Relaxed structures: amorphous Sn75Si25 oxide

A learned potential made each cell by melting and quenching, and DFT then relaxed it at 0 K.

A cell of the glass, with its volume free (O66Si8Sn25), relaxed in r2SCAN+rVV10:
99
Lattice="11.102 0 0 0 11.102 0 0 0 11.102" pbc="T T T"
Si 4.236 7.366 0.108
O 1.575 1.716 0.274
O 3.442 8.717 0.406
Sn 3.686 2.114 0.501
O 9.424 5.41 0.451
Si 7.363 10.763 0.649
O 3.829 0.229 1.153
O 7.124 1.122 1.286
O 0.843 4.1 1.389
Sn 2.563 5.253 1.4
O 5.189 2.967 1.518
O 4.295 6.402 1.498
O 1.202 10.227 1.527
Si 1.054 2.491 1.649
O 1.194 6.689 1.646
O 7.513 3.748 1.687
O 7.593 9.562 1.702
Sn 6.018 5.228 1.967
Si 6.622 2.39 2.087
Sn 10.398 5.712 2.077
O 10.128 7.788 2.154
O 10.908 1.764 2.296
O 2.521 2.225 2.419
Sn 0.983 8.476 2.578
Sn 2.716 0.143 2.829
O 7.166 6.582 2.781
Sn 8.931 9.281 3.063
O 2.648 4.948 3.33
O 2.789 8.933 3.379
O 8.911 0.143 3.619
O 6.478 2.134 3.652
O 5.255 4.783 3.697
O 5.404 8.339 3.693
O 10.417 5.103 3.894
O 10.826 9.408 3.89
O 4.367 10.856 3.859
Si 6.72 7.425 4.112
Sn 10.731 0.999 4.152
Si 4.21 9.288 4.202
O 1.457 0.18 4.287
Si 3.827 4.7 4.409
O 8.036 8.301 4.462
O 9.252 2.445 4.641
Sn 7.627 1.319 4.974
O 0.7 2.541 5.128
O 3.719 3.234 5.116
O 0.956 7.505 5.318
O 6.272 6.609 5.424
Sn 10.364 3.902 5.537
O 3.572 5.842 5.624
O 7.091 10.672 5.671
Sn 10.921 9.032 5.897
O 4.153 9.132 5.862
O 10.336 11.013 5.889
Sn 2.317 2.918 6.405
O 1.148 4.541 6.575
O 9.233 5.05 6.607
Sn 4.866 7.182 6.663
O 7.08 2.308 6.764
Sn 1.776 6.441 6.777
O 4.546 0.583 6.962
O 9.51 8.226 6.982
O 1.988 1.165 7.262
O 10.044 2.335 7.252
O 1.101 9.827 7.28
Sn 6.156 10.327 7.332
O 6.472 8.349 7.459
Sn 2.997 10.357 7.543
Sn 0.028 0.637 7.591
O 3.16 7.516 7.654
Sn 9.72 6.47 7.84
O 3.73 3.505 7.989
Sn 5.24 2.059 8.194
Sn 8.398 1.806 8.284
O 5.527 6.089 8.293
O 0.492 6.565 8.313
O 9.211 10.932 8.309
O 4.609 9.688 8.582
O 6.719 0.656 8.667
O 8.252 5.945 9.143
Sn 6.86 7.411 9.214
O 6.053 3.466 9.367
O 0.075 1.124 9.465
Sn 4.547 4.803 9.504
O 8.328 8.668 9.526
O 2.435 10.469 9.598
Si 9.244 9.969 9.682
O 4.297 1.293 9.89
O 8.768 2.822 9.907
O 10.735 9.504 10.121
O 3.421 6.329 10.243
Sn 4.253 10.294 10.522
Sn 7.979 4.391 10.667
O 5.683 7.814 10.694
Sn 0.859 10.948 10.715
O 6.15 10.348 10.828
O 8.71 10.955 10.863
O 6.24 5.33 11.048
O 3.322 4 11.061
